Relaxed structures from a DFT study of one Sn atom on free-standing graphene with a six-atom hole (one ring) whose 6 rim atoms each carry one F

They can include metastable forms and reference structures, such as a clean host or a free molecule. Learned potentials proposed many of the starting structures, and made any amorphous part.

A slab (C66F6Sn), relaxed in r2SCAN+rVV10:
73
Lattice="14.7285 0 0 -7.3642 12.7552 0 0 0 14" pbc="T T F"
F 1.485 0.863 5.34
F 13.258 0.805 5.475
F 7.326 10.953 5.543
C 2.546 1.469 5.872
C -1.215 9.211 5.943
C 0.006 9.922 5.916
C 0.004 11.344 5.945
C 12.197 1.458 5.951
C -1.216 4.969 6.02
C 1.237 4.973 6.02
C 0.008 5.677 5.991
C -2.447 7.086 6.029
C 0.008 7.093 5.954
C 2.467 7.091 6.049
C -1.218 7.797 5.957
C 1.235 7.8 5.968
C 1.23 9.211 5.953
C -2.442 9.92 6.015
C 2.454 9.921 6.044
C -2.436 11.332 6.002
C 2.445 11.336 6.037
C -1.216 12.053 5.99
C 1.224 12.057 6.002
C 3.702 0.723 6.077
C 6.147 0.713 6.115
C 8.586 0.713 6.124
C 11.028 0.722 6.138
C 2.475 2.845 6.098
C 12.272 2.836 6.131
C 1.237 3.564 6.139
C -2.45 5.675 6.057
C 2.469 5.676 6.064
C -3.673 7.795 6.141
C -3.662 9.213 6.147
C -3.655 12.042 6.141
C 4.924 1.43 6.16
C 7.365 1.423 6.159
C 9.808 1.431 6.181
C 4.922 2.843 6.198
C 7.367 2.843 6.224
C 9.818 2.845 6.208
C 3.697 3.55 6.192
C 11.045 3.548 6.204
C -1.214 3.557 6.153
C 6.148 3.552 6.24
C 8.591 3.558 6.239
C 3.689 4.969 6.188
C 11.052 4.968 6.184
C 3.684 7.795 6.181
C 3.669 9.213 6.197
C 3.655 12.047 6.212
C 6.144 4.965 6.291
C 8.595 4.967 6.285
C 4.915 5.672 6.264
C 7.367 5.678 6.326
C 9.829 5.675 6.256
C 4.912 7.085 6.307
C 9.835 7.091 6.277
C 0.013 2.948 6.397
C 7.36 7.089 6.402
C 8.607 7.807 6.403
C -4.874 9.918 6.381
C 6.135 7.782 6.459
C 8.625 9.203 6.466
C 4.868 9.917 6.486
C 7.382 9.965 6.526
C -4.773 11.314 6.499
C 6.12 9.203 6.645
C 4.75 11.292 6.593
F 0.03 1.766 7.02
F -5.766 12 7.081
F 5.738 11.948 7.302
Sn 6.952 10.29 8.66

A slab (C66F6Sn), relaxed in r2SCAN+rVV10:
73
Lattice="14.7285 0 0 -7.3642 12.7552 0 0 0 14" pbc="T T F"
F 13.239 0.854 5.334
F 1.475 0.799 5.473
F 7.403 10.946 5.543
C 12.18 1.463 5.867
C -0.007 9.917 5.932
C 2.533 1.452 5.954
C -1.237 4.968 6.016
C 1.216 4.965 6.015
C -0.009 5.671 5.989
C -0.009 7.088 5.958
C 2.446 7.081 6.03
C -1.236 7.795 5.977
C 1.217 7.792 5.962
C -1.231 9.206 5.969
C 1.214 9.206 5.953
C 2.44 9.915 6.024
C -0.005 11.339 5.962
C 2.434 11.327 6.011
C 1.215 12.048 6.002
C -1.225 12.052 6.022
C 6.142 0.708 6.141
C 8.581 0.709 6.125
C 11.026 0.718 6.078
C 2.457 2.831 6.13
C 12.253 2.839 6.089
C -1.238 3.558 6.13
C 1.214 3.551 6.147
C -2.47 5.67 6.063
C 2.449 5.67 6.054
C -2.468 7.087 6.056
C 3.672 7.791 6.144
C -2.455 9.917 6.064
C -2.445 11.331 6.057
C 3.654 12.037 6.145
C 3.7 0.717 6.151
C 4.92 1.426 6.195
C 7.363 1.419 6.171
C 9.804 1.425 6.164
C 4.91 2.841 6.214
C 7.36 2.839 6.231
C 9.806 2.838 6.198
C 3.683 3.543 6.206
C 8.579 3.547 6.241
C 11.03 3.544 6.187
C 6.137 3.553 6.244
C 3.676 4.964 6.183
C 11.038 4.964 6.185
C -3.685 7.789 6.191
C -3.67 9.209 6.215
C 3.66 9.208 6.153
C -3.655 12.042 6.229
C 6.133 4.962 6.286
C 8.583 4.961 6.291
C 4.898 5.67 6.256
C 7.36 5.674 6.326
C 9.812 5.667 6.265
C 4.893 7.087 6.278
C 9.816 7.081 6.312
C -0.013 2.942 6.388
C 7.367 7.084 6.402
C 6.12 7.802 6.405
C 4.873 9.913 6.388
C 8.592 7.778 6.463
C 6.103 9.199 6.471
C -4.869 9.912 6.502
C 7.345 9.961 6.53
C 4.772 11.31 6.503
C -4.751 11.289 6.609
C 8.607 9.198 6.654
F -0.031 1.759 7.011
F 5.766 11.998 7.082
F -5.742 11.948 7.306
Sn 7.758 10.279 8.666

A slab (C66F6Sn), relaxed in r2SCAN+rVV10:
73
Lattice="14.7285 0 0 -7.3642 12.7552 0 0 0 14" pbc="T T F"
F 1.54 0.873 4.943
F 13.243 0.88 4.915
F 7.395 11.014 4.934
C 2.573 1.473 5.536
C 12.206 1.477 5.508
C 7.392 9.817 5.524
C 0.026 5.677 5.645
C 0.026 7.095 5.607
C -1.2 7.799 5.606
C 1.252 7.799 5.601
C -1.197 9.213 5.608
C 1.248 9.213 5.598
C -2.425 9.922 5.649
C 0.025 9.923 5.601
C 2.476 9.922 5.627
C 11.058 0.724 5.743
C -1.2 4.972 5.674
C 1.251 4.972 5.677
C -2.434 5.675 5.714
C 2.485 5.675 5.714
C -2.432 7.088 5.664
C 2.483 7.088 5.657
C -3.657 7.793 5.717
C 3.708 7.792 5.704
C -3.648 9.213 5.681
C 3.699 9.212 5.657
C -2.423 11.336 5.682
C 0.025 11.345 5.657
C 2.472 11.337 5.653
C -1.198 12.053 5.717
C 1.247 12.054 5.701
C 3.72 0.721 5.775
C 2.494 2.843 5.771
C 12.285 2.845 5.753
C -1.201 3.561 5.777
C 1.251 3.56 5.785
C 6.166 9.2 5.754
C 8.617 9.2 5.767
C -4.871 9.918 5.789
C 4.924 9.917 5.761
C -3.646 12.042 5.793
C 3.694 12.044 5.755
C 6.167 0.709 5.865
C 8.612 0.709 5.852
C 4.941 1.426 5.899
C 7.39 1.417 5.917
C 9.838 1.427 5.879
C 4.939 2.84 5.934
C 9.84 2.84 5.922
C 3.715 3.549 5.896
C 11.064 3.549 5.885
C 3.707 4.969 5.862
C 11.072 4.97 5.859
C 4.932 5.674 5.916
C 9.848 5.674 5.918
C 4.93 7.087 5.854
C 7.39 7.085 5.926
C 9.85 7.087 5.863
C 6.164 7.79 5.885
C 8.615 7.79 5.891
C 7.39 2.839 5.977
C 0.024 2.938 6.003
C 6.167 3.549 5.977
C 8.612 3.549 5.972
C 6.164 4.963 5.977
C 8.616 4.963 5.976
C 7.39 5.667 5.973
C -4.797 11.291 6.016
C 4.838 11.287 5.969
F 5.9 11.905 6.549
F 0.022 1.727 6.563
F -5.844 11.893 6.582
Sn 5.438 12.511 9.085

A slab (C66F6Sn), relaxed in r2SCAN+rVV10:
73
Lattice="14.7285 0 0 -7.3642 12.7552 0 0 0 14" pbc="T T F"
F 7.161 11.963 5.206
F 1.483 0.95 5.948
F 13.192 0.82 6.266
C 2.589 1.49 6.537
C 3.712 0.689 6.698
C -3.669 11.996 6.698
C 12.169 1.445 6.848
C 2.495 2.838 6.829
C -1.21 4.947 6.849
C 1.248 4.96 6.813
C 0.017 5.654 6.816
C 0.02 7.07 6.819
C -1.206 7.769 6.825
C -1.203 9.181 6.815
C -2.433 9.887 6.808
C 0.018 9.891 6.837
C -4.843 11.254 6.759
C -2.435 11.303 6.777
C 4.923 1.394 6.922
C 1.249 3.551 6.875
C -2.443 5.641 6.915
C 2.482 5.658 6.886
C -2.436 7.051 6.881
C 2.48 7.069 6.905
C -3.657 7.747 6.943
C 1.245 7.774 6.85
C -3.647 9.162 6.879
C 1.241 9.185 6.877
C -4.86 9.871 6.91
C 0.01 11.313 6.883
C -1.213 12.019 6.864
C 6.147 0.677 6.967
C 4.926 2.809 7.014
C 12.269 2.819 7.011
C -1.214 3.538 6.951
C 3.714 3.532 6.985
C 3.703 4.949 7.012
C 3.702 7.769 7.027
C 2.467 9.893 6.976
C 2.447 11.304 6.999
Sn -6.83 11.829 7.002
C 1.225 12.023 6.974
C 8.585 0.679 7.098
C 11.026 0.693 7.094
C 7.365 1.386 7.084
C 7.371 2.808 7.138
C 0.026 2.937 7.113
C 6.152 3.517 7.114
C 11.048 3.52 7.121
C 11.063 4.935 7.062
C 4.925 5.647 7.109
C 9.838 5.634 7.106
C 9.846 7.04 7.053
C 4.924 7.059 7.131
C 8.616 7.739 7.124
C 8.609 9.143 7.099
C 3.694 9.188 7.071
C 3.657 12.013 7.148
C 9.808 1.399 7.162
C 9.822 2.812 7.16
C 8.594 3.517 7.165
C 6.152 4.93 7.155
C 8.602 4.928 7.164
C 7.377 5.632 7.18
C 7.381 7.05 7.192
C 6.155 7.76 7.224
C 6.173 9.175 7.304
C 7.403 9.821 7.251
C 4.91 9.886 7.296
C 4.777 11.26 7.445
F 0.052 1.738 7.696
F 5.795 11.955 8.032
F -6.591 12.55 8.794

A slab (C66F6Sn), relaxed in r2SCAN+rVV10:
73
Lattice="14.7285 0 0 -7.3642 12.7552 0 0 0 14" pbc="T T F"
Sn -6.367 12.179 5.525
F 1.665 1.425 6.234
F 6.962 10.609 6.248
C -4.75 11.245 6.67
F 13.171 0.899 6.894
C -4.865 9.889 7.073
C -3.633 12.023 7.072
C 2.65 1.617 7.177
C 7.288 9.651 7.182
C 3.735 0.739 7.262
C 8.59 9.151 7.264
C -3.674 9.199 7.448
C -2.44 11.335 7.448
C -2.447 9.915 7.513
F -6.742 12.406 7.477
C 12.176 1.473 7.571
C 4.922 1.411 7.721
C -3.675 7.791 7.678
C -1.219 7.796 7.746
C 8.602 7.785 7.721
C -1.224 9.209 7.681
C 0.002 9.911 7.747
C -1.221 12.041 7.679
C 6.148 0.697 7.797
C 11.044 0.706 7.842
C 12.274 2.837 7.842
C 2.517 2.871 7.755
C 1.257 3.569 7.843
C -1.212 4.969 7.813
C -2.447 5.673 7.836
C 0.012 5.676 7.837
C -2.449 7.086 7.759
C 0.006 7.093 7.822
C 9.833 7.081 7.796
C 6.135 9.137 7.757
C 1.224 9.202 7.823
C 2.454 9.905 7.839
C 4.901 9.88 7.846
C 0.002 11.331 7.76
C 2.455 11.319 7.816
C 1.227 12.037 7.838
C -1.207 3.554 7.857
C 1.244 4.977 7.859
C 2.464 7.079 7.933
C 1.232 7.791 7.851
C 3.675 9.188 7.862
C 3.683 12.022 7.857
C 8.594 0.693 7.96
C 7.37 1.402 7.97
C 9.824 1.411 7.998
C 4.932 2.817 7.965
C 9.831 2.827 8.034
C 0.032 2.929 8.019
C 3.722 3.546 8.014
C 11.054 3.541 7.997
C 11.06 4.964 7.959
C 2.475 5.671 7.963
C 9.834 5.671 7.968
C 7.389 7.073 7.965
C 3.69 7.774 7.965
C 6.153 7.757 8.014
C 4.843 11.261 8.018
C 7.38 2.823 8.065
C 6.158 3.529 8.096
C 8.604 3.535 8.079
C 3.699 4.962 8.099
C 8.609 4.951 8.064
C 7.386 5.656 8.095
C 4.915 7.068 8.099
C 6.158 4.947 8.161
C 4.924 5.659 8.159
F 0.058 1.69 8.475
F 5.933 11.858 8.468

A slab (C66F6Sn), relaxed in r2SCAN+rVV10:
73
Lattice="14.7285 0 0 -7.3642 12.7552 0 0 0 14" pbc="T T F"
F 7.31 11.08 5.489
F 1.412 0.816 5.561
F 13.265 0.827 5.593
C 2.522 1.456 5.918
C -3.66 9.191 5.927
C -1.215 9.202 5.928
C -4.895 9.902 5.925
C -2.443 9.912 5.903
C -4.808 11.277 5.859
C -2.435 11.33 5.915
C -3.673 12.04 5.877
C 3.7 0.719 5.954
C -2.444 7.073 6.002
C 0.006 7.082 5.99
C -3.67 7.779 6.01
C -1.218 7.787 5.956
C 1.231 7.788 6
C 1.228 9.202 6.007
C 0.007 9.913 5.964
C 0.008 11.334 6.013
C -1.216 12.044 6.005
C 6.145 0.705 6.107
C 4.919 1.419 6.101
C 12.198 1.456 6.085
C -1.22 4.961 6.098
C 1.228 4.96 6.09
C -2.452 5.663 6.085
C 0.005 5.667 6.055
C 2.461 5.663 6.086
C 2.457 7.076 6.053
C 9.832 7.079 6.119
C 3.682 7.784 6.128
C 8.612 9.193 6.072
C 2.452 9.911 6.097
C 2.448 11.326 6.132
C 1.228 12.045 6.107
C 8.588 0.705 6.229
C 7.365 1.414 6.209
C 2.462 2.826 6.163
C 4.915 2.832 6.185
C 3.691 3.536 6.2
C 6.142 3.545 6.238
C 1.227 3.552 6.248
C 3.686 4.956 6.188
C 11.05 4.961 6.212
C 4.91 5.664 6.225
C 9.825 5.667 6.206
C 4.906 7.08 6.216
C 7.369 7.082 6.242
C 8.603 7.793 6.16
C 3.671 9.199 6.166
C 11.036 0.714 6.279
C 9.81 1.422 6.311
C 7.365 2.835 6.255
C 9.815 2.837 6.301
C 12.267 2.837 6.258
C 8.588 3.548 6.279
C 11.04 3.544 6.295
C -1.221 3.557 6.273
C 6.14 4.958 6.258
C 8.594 4.96 6.259
C 7.367 5.672 6.259
C 6.135 7.794 6.261
C 6.126 9.199 6.298
C 7.383 9.928 6.263
C 3.667 12.034 6.314
C 4.894 9.898 6.363
C 0.005 2.95 6.541
C 4.782 11.272 6.596
F 0.007 1.794 7.201
F 5.806 11.897 7.277
F -6.075 12.233 8.214
Sn 7.546 10.663 8.511

A slab (C66F6Sn), relaxed in r2SCAN+rVV10:
73
Lattice="14.7285 0 0 -7.3642 12.7552 0 0 0 14" pbc="T T F"
F 13.268 0.842 5.398
F 7.343 11.071 5.432
F 1.394 0.808 5.553
C -0.016 7.067 5.845
C -1.242 7.772 5.833
C 1.209 7.77 5.822
C -1.239 9.186 5.816
C 1.206 9.185 5.799
C -0.016 9.896 5.792
C 2.434 9.895 5.842
C -0.017 11.32 5.835
C 2.519 1.439 5.932
C 12.182 1.447 5.889
C -0.016 5.65 5.928
C -2.474 7.062 5.9
C 2.441 7.058 5.886
C 3.666 7.765 5.932
C -3.69 9.189 5.933
C 3.657 9.186 5.901
C 7.354 9.812 5.906
C -2.466 9.896 5.875
C -2.467 11.312 5.909
C 2.428 11.31 5.873
C -1.24 12.028 5.902
C 1.204 12.029 5.887
C 6.127 0.684 6.035
C 8.57 0.685 6.035
C 11.019 0.695 6.041
C -1.243 4.948 5.977
C 1.207 4.941 5.98
C -2.478 5.65 5.974
C 2.442 5.645 5.968
C -3.698 7.768 5.954
C 3.643 12.015 6.04
C 3.684 0.686 6.051
C 4.902 1.399 6.096
C 7.348 1.393 6.08
C 9.795 1.402 6.105
C 2.449 2.813 6.114
C 4.898 2.814 6.136
C 7.348 2.815 6.145
C 9.797 2.815 6.145
C 12.246 2.821 6.105
C 3.675 3.522 6.146
C 3.667 4.941 6.097
C 11.028 4.945 6.107
C 4.891 5.648 6.126
C 9.804 5.65 6.137
C 4.889 7.061 6.079
C 9.808 7.062 6.094
C 6.122 7.765 6.133
C 8.576 7.767 6.143
C 6.122 9.18 6.07
C 8.586 9.182 6.082
C -4.896 9.911 6.107
C 4.875 9.891 6.07
C -3.692 12.002 6.088
C -1.245 3.545 6.15
C 1.207 3.533 6.165
C 6.125 3.524 6.155
C 8.569 3.525 6.16
C 11.02 3.525 6.154
C 6.123 4.937 6.169
C 8.572 4.939 6.174
C 7.348 5.643 6.172
C 7.349 7.062 6.157
C 4.771 11.256 6.323
C -0.024 2.942 6.44
C -4.871 11.292 6.363
F 5.756 11.855 7.009
F -0.059 1.785 7.124
Sn -6.19 11.914 8.035
F 2.358 0.621 8.602
